Relaxed structures from a DFT study of MoO2 adsorbed on Si-terminated Mo3Si(110)

They can include metastable forms and reference structures, such as a clean host or a free molecule. Learned potentials proposed many of the starting structures, and made any amorphous part.

A slab (Mo49O2Si24), relaxed in rev-vdW-DF2 with the first 32 atoms held:
75
Lattice="11.9807 0 0 -3.9936 11.2955 0 0 0 22.5" pbc="T T F"
Si 5.99 0 6
Si 9.984 1.412 6
Si 1.997 2.824 6
Si 5.99 4.236 6
Si -1.997 5.648 6
Si 1.997 7.06 6
Si 5.99 8.472 6
Si -1.997 9.884 6
Mo 0.499 0.706 6.865
Mo 3.494 0.706 6.865
Mo -0.499 3.53 6.865
Mo 8.486 3.53 6.865
Mo 4.493 6.354 6.865
Mo 7.488 6.354 6.865
Mo 0.499 9.178 6.865
Mo 3.494 9.178 6.865
Mo 7.987 0.706 7.729
Mo 5.99 2.118 7.729
Mo 3.994 3.53 7.729
Mo 1.997 4.942 7.729
Mo 0 6.354 7.729
Mo -1.997 7.766 7.729
Mo 7.987 9.178 7.729
Mo 5.99 10.589 7.729
Mo 1.498 2.118 8.594
Mo 10.483 2.118 8.594
Mo 6.489 4.942 8.594
Mo 9.485 4.942 8.594
Mo 2.496 7.766 8.594
Mo 5.491 7.766 8.594
Mo -1.498 10.589 8.594
Mo 1.498 10.589 8.594
Si -0.003 0.013 9.446
Si 3.993 1.413 9.443
Si 7.998 2.824 9.429
Si -0.017 4.222 9.447
Si 3.988 5.654 9.42
Si 7.976 7.056 9.434
Si 0.011 8.47 9.439
Si 3.986 9.869 9.434
Mo 9.429 0.621 10.316
Mo 6.555 0.78 10.315
Mo 2.539 3.619 10.321
Mo 1.426 6.258 10.316
Mo -2.538 9.133 10.287
Mo 5.427 3.454 10.358
Mo -1.475 6.428 10.354
Mo 6.548 9.227 10.362
Mo 7.962 4.909 11.08
Mo 5.967 6.331 11.099
Mo 3.97 7.752 11.141
Mo 2.004 0.717 11.161
Mo 0.002 2.129 11.171
Mo 9.97 3.529 11.178
Mo 1.997 9.182 11.155
Mo 0.015 10.609 11.16
Mo 4.448 2.045 12.098
Mo 7.543 2.163 12.089
Mo 0.437 4.898 12.14
Mo 3.529 5.006 12.101
Mo 8.446 7.72 12.061
Mo -0.433 7.857 12.053
Mo 4.472 10.492 12.101
Mo 7.556 10.654 12.083
Si 6.061 0.058 12.692
Si 9.947 1.328 12.693
Si 2.038 2.895 12.7
Si 1.947 6.996 12.688
Si -2.026 9.821 12.689
Si 5.971 4.164 12.782
Si -1.965 5.671 12.773
Si 6.027 8.439 12.764
O 8.798 6.295 13.833
Mo 6.785 6.258 13.87
O 5.899 6.407 15.313

A slab (Mo49O2Si24), relaxed in rev-vdW-DF2 with the first 32 atoms held:
75
Lattice="11.9807 0 0 -3.9936 11.2955 0 0 0 22.5" pbc="T T F"
Si 5.99 0 6
Si 9.984 1.412 6
Si 1.997 2.824 6
Si 5.99 4.236 6
Si -1.997 5.648 6
Si 1.997 7.06 6
Si 5.99 8.472 6
Si -1.997 9.884 6
Mo 0.499 0.706 6.865
Mo 3.494 0.706 6.865
Mo -0.499 3.53 6.865
Mo 8.486 3.53 6.865
Mo 4.493 6.354 6.865
Mo 7.488 6.354 6.865
Mo 0.499 9.178 6.865
Mo 3.494 9.178 6.865
Mo 7.987 0.706 7.729
Mo 5.99 2.118 7.729
Mo 3.994 3.53 7.729
Mo 1.997 4.942 7.729
Mo 0 6.354 7.729
Mo -1.997 7.766 7.729
Mo 7.987 9.178 7.729
Mo 5.99 10.589 7.729
Mo 1.498 2.118 8.594
Mo 10.483 2.118 8.594
Mo 6.489 4.942 8.594
Mo 9.485 4.942 8.594
Mo 2.496 7.766 8.594
Mo 5.491 7.766 8.594
Mo -1.498 10.589 8.594
Mo 1.498 10.589 8.594
Si 0.002 0.001 9.447
Si 3.994 1.402 9.448
Si 7.998 2.838 9.439
Si -0.015 4.224 9.441
Si 3.994 5.665 9.428
Si 7.994 7.053 9.424
Si 0.014 8.488 9.442
Si 3.98 9.876 9.437
Mo 9.419 0.627 10.318
Mo 6.542 0.801 10.314
Mo 5.432 3.482 10.347
Mo 2.538 3.581 10.27
Mo 1.454 6.265 10.325
Mo -1.428 6.44 10.317
Mo -2.545 9.093 10.321
Mo 6.541 9.244 10.358
Mo 6.017 6.35 11.085
Mo 4.006 7.785 11.136
Mo 1.994 0.7 11.169
Mo -0.004 2.111 11.169
Mo 9.984 3.53 11.166
Mo 7.986 4.95 11.151
Mo 2.004 9.186 11.17
Mo 0 10.596 11.167
Mo 4.468 2.108 12.106
Mo 7.512 2.212 12.104
Mo 0.462 4.879 12.098
Mo 3.56 5.048 12.054
Mo 8.447 7.701 12.093
Mo -0.436 7.823 12.117
Mo 4.446 10.541 12.1
Mo 7.534 10.653 12.103
Si 6.033 0.084 12.688
Si 9.925 1.355 12.692
Si 2.064 2.912 12.678
Si -1.947 5.712 12.685
Si 1.99 6.992 12.71
Si -2.036 9.81 12.697
Si 6.016 8.511 12.783
Si 5.973 4.232 12.873
Mo 4.798 6.56 13.892
O 5.971 5.142 14.348
O 3.714 7.255 15.017

A slab (Mo49O2Si24), relaxed in rev-vdW-DF2 with the first 32 atoms held:
75
Lattice="11.9807 0 0 -3.9936 11.2955 0 0 0 22.5" pbc="T T F"
Si 5.99 0 6
Si 9.984 1.412 6
Si 1.997 2.824 6
Si 5.99 4.236 6
Si -1.997 5.648 6
Si 1.997 7.06 6
Si 5.99 8.472 6
Si -1.997 9.884 6
Mo 0.499 0.706 6.865
Mo 3.494 0.706 6.865
Mo -0.499 3.53 6.865
Mo 8.486 3.53 6.865
Mo 4.493 6.354 6.865
Mo 7.488 6.354 6.865
Mo 0.499 9.178 6.865
Mo 3.494 9.178 6.865
Mo 7.987 0.706 7.729
Mo 5.99 2.118 7.729
Mo 3.994 3.53 7.729
Mo 1.997 4.942 7.729
Mo 0 6.354 7.729
Mo -1.997 7.766 7.729
Mo 7.987 9.178 7.729
Mo 5.99 10.589 7.729
Mo 1.498 2.118 8.594
Mo 10.483 2.118 8.594
Mo 6.489 4.942 8.594
Mo 9.485 4.942 8.594
Mo 2.496 7.766 8.594
Mo 5.491 7.766 8.594
Mo -1.498 10.589 8.594
Mo 1.498 10.589 8.594
Si 0.014 0.016 9.442
Si 3.981 1.404 9.437
Si 7.989 2.825 9.447
Si 0.001 4.226 9.448
Si 4.005 5.662 9.439
Si 7.972 7.048 9.441
Si 0 8.489 9.428
Si 4.001 9.877 9.424
Mo 9.436 0.621 10.321
Mo 5.426 3.451 10.318
Mo 2.548 3.624 10.315
Mo 1.438 6.306 10.347
Mo -1.455 6.404 10.27
Mo -2.54 9.088 10.325
Mo 6.559 9.264 10.317
Mo 6.541 0.772 10.358
Mo 2.024 9.174 11.084
Mo 0.013 10.609 11.137
Mo 2.004 0.714 11.17
Mo 0.001 2.124 11.167
Mo 9.981 3.523 11.169
Mo 7.983 4.935 11.169
Mo 5.991 6.353 11.166
Mo 3.993 7.774 11.151
Mo 4.447 2.069 12.1
Mo 7.534 2.18 12.103
Mo 0.476 4.931 12.106
Mo 3.519 5.036 12.104
Mo 8.45 7.702 12.097
Mo -0.433 7.872 12.055
Mo 4.454 10.525 12.092
Mo 7.551 10.646 12.117
Si 9.945 1.339 12.697
Si 2.04 2.907 12.688
Si 5.932 4.178 12.692
Si -1.929 5.735 12.678
Si 6.041 8.536 12.685
Si -2.003 9.815 12.71
Si 6.016 0.039 12.784
Si 1.98 7.056 12.873
Mo 0.806 9.382 13.893
O 1.979 7.964 14.348
O -0.277 10.078 15.018

A slab (Mo49O2Si24), relaxed in rev-vdW-DF2 with the first 32 atoms held:
75
Lattice="11.9807 0 0 -3.9936 11.2955 0 0 0 22.5" pbc="T T F"
Si 5.99 0 6
Si 9.984 1.412 6
Si 1.997 2.824 6
Si 5.99 4.236 6
Si -1.997 5.648 6
Si 1.997 7.06 6
Si 5.99 8.472 6
Si -1.997 9.884 6
Mo 0.499 0.706 6.865
Mo 3.494 0.706 6.865
Mo -0.499 3.53 6.865
Mo 8.486 3.53 6.865
Mo 4.493 6.354 6.865
Mo 7.488 6.354 6.865
Mo 0.499 9.178 6.865
Mo 3.494 9.178 6.865
Mo 7.987 0.706 7.729
Mo 5.99 2.118 7.729
Mo 3.994 3.53 7.729
Mo 1.997 4.942 7.729
Mo 0 6.354 7.729
Mo -1.997 7.766 7.729
Mo 7.987 9.178 7.729
Mo 5.99 10.589 7.729
Mo 1.498 2.118 8.594
Mo 10.483 2.118 8.594
Mo 6.489 4.942 8.594
Mo 9.485 4.942 8.594
Mo 2.496 7.766 8.594
Mo 5.491 7.766 8.594
Mo -1.498 10.589 8.594
Mo 1.498 10.589 8.594
Si 0.002 0.003 9.447
Si 3.997 1.399 9.45
Si 8 2.84 9.442
Si -0.014 4.235 9.45
Si 4.005 5.665 9.412
Si 7.993 7.05 9.427
Si 0.011 8.489 9.442
Si 3.982 9.886 9.427
Mo 2.523 3.567 10.245
Mo 9.42 0.627 10.326
Mo 6.546 0.801 10.317
Mo -1.427 6.439 10.316
Mo -2.549 9.09 10.326
Mo 5.435 3.483 10.351
Mo 1.472 6.285 10.351
Mo 6.54 9.249 10.358
Mo 6.022 6.36 11.092
Mo 3.989 7.797 11.093
Mo 1.991 0.7 11.173
Mo -0.004 2.111 11.173
Mo 9.988 3.528 11.17
Mo 7.989 4.948 11.167
Mo 2.002 9.181 11.166
Mo -0.003 10.592 11.17
Mo 3.561 5.035 11.98
Mo 4.468 2.109 12.104
Mo 7.512 2.21 12.119
Mo 0.499 4.915 12.104
Mo 8.451 7.698 12.103
Mo -0.42 7.819 12.119
Mo 4.441 10.533 12.103
Mo 7.529 10.646 12.116
Si 6.03 0.082 12.687
Si 9.924 1.351 12.699
Si 2.07 2.927 12.682
Si -1.932 5.713 12.687
Si -2.034 9.807 12.699
Si 6.003 8.489 12.765
Si 5.972 4.242 12.882
Si 2.01 7.044 12.881
Mo 4.623 6.538 13.705
O 5.791 5.181 14.338
O 2.955 7.186 14.338
